Relaxed structures: SrSn2

In SrSn2, one Sn atom in 18 was replaced by Ga or Pb. All runs used one cell of 27 atoms, in which the atoms and the lattice relaxed.

SrSn2 (P-3m1), relaxed in LDA (VASP):
{"group": "P-3m1", "cell": {"a": 4.53, "c": 5.237}, "sites": [["Sn", "2d", "1/3", "2/3", 0.3836], ["Sr", "1a", 0, 0, 0]]}

SrSn2 (P-3m1), relaxed in r2SCAN+rVV10 (our DFT code):
{"group": "P-3m1", "cell": {"a": 4.565, "c": 5.404}, "sites": [["Sn", "2d", "1/3", "2/3", 0.3865], ["Sr", "1a", 0, 0, 0]]}

SrSn2 (P-3m1), relaxed in PBEsol0 (our DFT code):
{"group": "P-3m1", "cell": {"a": 4.531, "c": 5.379}, "sites": [["Sn", "2d", "1/3", "2/3", 0.3883], ["Sr", "1a", 0, 0, 0]]}

Ga substituting for Sn in SrSn2 (P-3m1), 1 in 18, relaxed in r2SCAN (our DFT code):
{"group": "R3m", "cell": {"a": 13.689, "c": 16.289}, "sites": [["Ga", "3a", 0, 0, 0.2365], ["Sn", "3a", 0, 0, 0.5776], ["Sn", "3a", 0, 0, 0.9022], ["Sn", "9b", 0.1055, 0.211, 0.3092], ["Sn", "9b", 0.1089, 0.5544, 0.3182], ["Sn", "9b", 0.1101, 0.2203, 0.9808], ["Sn", "18c", 0.0009, 0.3336, 0.2418], ["Sr", "9b", 0.2149, 0.1075, 0.1172], ["Sr", "9b", 0.2189, 0.4378, 0.4416], ["Sr", "9b", 0.2219, 0.1109, 0.4439]]}

Ga substituting for Sn in SrSn2 (P-3m1), 1 in 18, relaxed in PBEsol (our DFT code):
{"group": "R3m", "cell": {"a": 13.628, "c": 15.842}, "sites": [["Ga", "3a", 0, 0, 0.2338], ["Sn", "3a", 0, 0, 0.5763], ["Sn", "3a", 0, 0, 0.8996], ["Sn", "9b", 0.1049, 0.2097, 0.3101], ["Sn", "9b", 0.1093, 0.5547, 0.3196], ["Sn", "9b", 0.1099, 0.2197, 0.9814], ["Sn", "18c", 0.001, 0.3333, 0.2414], ["Sr", "9b", 0.2156, 0.1078, 0.1167], ["Sr", "9b", 0.2181, 0.4362, 0.4417], ["Sr", "9b", 0.222, 0.444, 0.111]]}

Ga substituting for Sn in SrSn2 (P-3m1), 1 in 18, relaxed in r2SCAN+rVV10 (our DFT code):
{"group": "R3m", "cell": {"a": 13.643, "c": 16.085}, "sites": [["Ga", "3a", 0, 0, 0.2357], ["Sn", "3a", 0, 0, 0.5772], ["Sn", "3a", 0, 0, 0.9015], ["Sn", "9b", 0.1054, 0.2108, 0.3096], ["Sn", "9b", 0.109, 0.5545, 0.3187], ["Sn", "9b", 0.1102, 0.2203, 0.981], ["Sn", "18c", 0.0009, 0.3335, 0.2416], ["Sr", "9b", 0.2151, 0.1075, 0.1169], ["Sr", "9b", 0.2187, 0.4374, 0.4417], ["Sr", "9b", 0.2219, 0.111, 0.4441]]}

Ga substituting for Sn in SrSn2 (P-3m1), 1 in 18, relaxed in HSE06 (our DFT code):
{"group": "R3m", "cell": {"a": 13.635, "c": 16.446}, "sites": [["Ga", "3a", 0, 0, 0.2361], ["Sn", "3a", 0, 0, 0.5781], ["Sn", "3a", 0, 0, 0.9025], ["Sn", "9b", 0.1053, 0.2107, 0.3089], ["Sn", "9b", 0.1087, 0.5544, 0.3177], ["Sn", "9b", 0.11, 0.2199, 0.9801], ["Sn", "18c", 0.0012, 0.3339, 0.2426], ["Sr", "9b", 0.216, 0.108, 0.1172], ["Sr", "9b", 0.2191, 0.4383, 0.4416], ["Sr", "9b", 0.2221, 0.4442, 0.1105]]}

Pb substituting for Sn in SrSn2 (P-3m1), 1 in 18, relaxed in r2SCAN (our DFT code):
{"group": "R3m", "cell": {"a": 13.78, "c": 16.355}, "sites": [["Pb", "3a", 0, 0, 0.2349], ["Sn", "3a", 0, 0, 0.5722], ["Sn", "3a", 0, 0, 0.9073], ["Sn", "9b", 0.1097, 0.5548, 0.983], ["Sn", "9b", 0.1104, 0.2209, 0.648], ["Sn", "9b", 0.1109, 0.2218, 0.9827], ["Sn", "18c", 0.0003, 0.3334, 0.2411], ["Sr", "9b", 0.2199, 0.4398, 0.7765], ["Sr", "9b", 0.222, 0.4439, 0.1109], ["Sr", "9b", 0.222, 0.111, 0.7787]]}

Pb substituting for Sn in SrSn2 (P-3m1), 1 in 18, relaxed in PBEsol (our DFT code):
{"group": "R3m", "cell": {"a": 13.72, "c": 15.911}, "sites": [["Pb", "3a", 0, 0, 0.2339], ["Sn", "3a", 0, 0, 0.5707], ["Sn", "3a", 0, 0, 0.9064], ["Sn", "9b", 0.1099, 0.555, 0.9839], ["Sn", "9b", 0.1102, 0.2204, 0.6485], ["Sn", "9b", 0.1108, 0.2215, 0.9834], ["Sn", "18c", 0.0002, 0.3334, 0.2405], ["Sr", "9b", 0.2197, 0.4394, 0.7764], ["Sr", "9b", 0.2217, 0.4434, 0.1109], ["Sr", "9b", 0.2221, 0.1111, 0.7787]]}

Pb substituting for Sn in SrSn2 (P-3m1), 1 in 18, relaxed in LDA (VASP):
{"group": "R3m", "cell": {"a": 13.626, "c": 15.678}, "sites": [["Pb", "3a", 0, 0, 0.2328], ["Sn", "3a", 0, 0, 0.57], ["Sn", "3a", 0, 0, 0.9057], ["Sn", "9b", 0.1099, 0.555, 0.9847], ["Sn", "9b", 0.1103, 0.2205, 0.6494], ["Sn", "9b", 0.1108, 0.2216, 0.9843], ["Sn", "18c", 0.0002, 0.3335, 0.2397], ["Sr", "9b", 0.2198, 0.4396, 0.7766], ["Sr", "9b", 0.2218, 0.4435, 0.1109], ["Sr", "9b", 0.222, 0.111, 0.7787]]}

Pb substituting for Sn in SrSn2 (P-3m1), 1 in 18, relaxed in r2SCAN+rVV10 (our DFT code):
{"group": "R3m", "cell": {"a": 13.731, "c": 16.179}, "sites": [["Pb", "3a", 0, 0, 0.2343], ["Sn", "3a", 0, 0, 0.5717], ["Sn", "3a", 0, 0, 0.907], ["Sn", "9b", 0.1099, 0.555, 0.9833], ["Sn", "9b", 0.1104, 0.2208, 0.6483], ["Sn", "9b", 0.1108, 0.2217, 0.9829], ["Sn", "18c", 0.0002, 0.3334, 0.2408], ["Sr", "9b", 0.22, 0.4399, 0.7766], ["Sr", "9b", 0.2219, 0.4438, 0.111], ["Sr", "9b", 0.222, 0.111, 0.7786]]}

Pb substituting for Sn in SrSn2 (P-3m1), 1 in 18, relaxed in PBEsol0 (our DFT code):
{"group": "R3m", "cell": {"a": 13.611, "c": 16.122}, "sites": [["Pb", "3a", 0, 0, 0.2352], ["Sn", "3a", 0, 0, 0.5724], ["Sn", "3a", 0, 0, 0.9076], ["Sn", "9b", 0.1099, 0.5549, 0.9828], ["Sn", "9b", 0.1105, 0.2209, 0.6477], ["Sn", "9b", 0.1109, 0.2218, 0.9824], ["Sn", "18c", 0.0002, 0.3334, 0.2413], ["Sr", "9b", 0.22, 0.44, 0.7766], ["Sr", "9b", 0.2219, 0.111, 0.7786], ["Sr", "9b", 0.222, 0.4439, 0.1109]]}

Pb substituting for Sn in SrSn2 (P-3m1), 1 in 18, relaxed in HSE06 (our DFT code):
{"group": "R3m", "cell": {"a": 13.75, "c": 16.427}, "sites": [["Pb", "3a", 0, 0, 0.2356], ["Sn", "3a", 0, 0, 0.5727], ["Sn", "3a", 0, 0, 0.9079], ["Sn", "9b", 0.1097, 0.5548, 0.9826], ["Sn", "9b", 0.1105, 0.2209, 0.6475], ["Sn", "9b", 0.1109, 0.2218, 0.9822], ["Sn", "18c", 0.0003, 0.3334, 0.2415], ["Sr", "9b", 0.2198, 0.4397, 0.7764], ["Sr", "9b", 0.2219, 0.111, 0.7787], ["Sr", "9b", 0.222, 0.444, 0.1109]]}
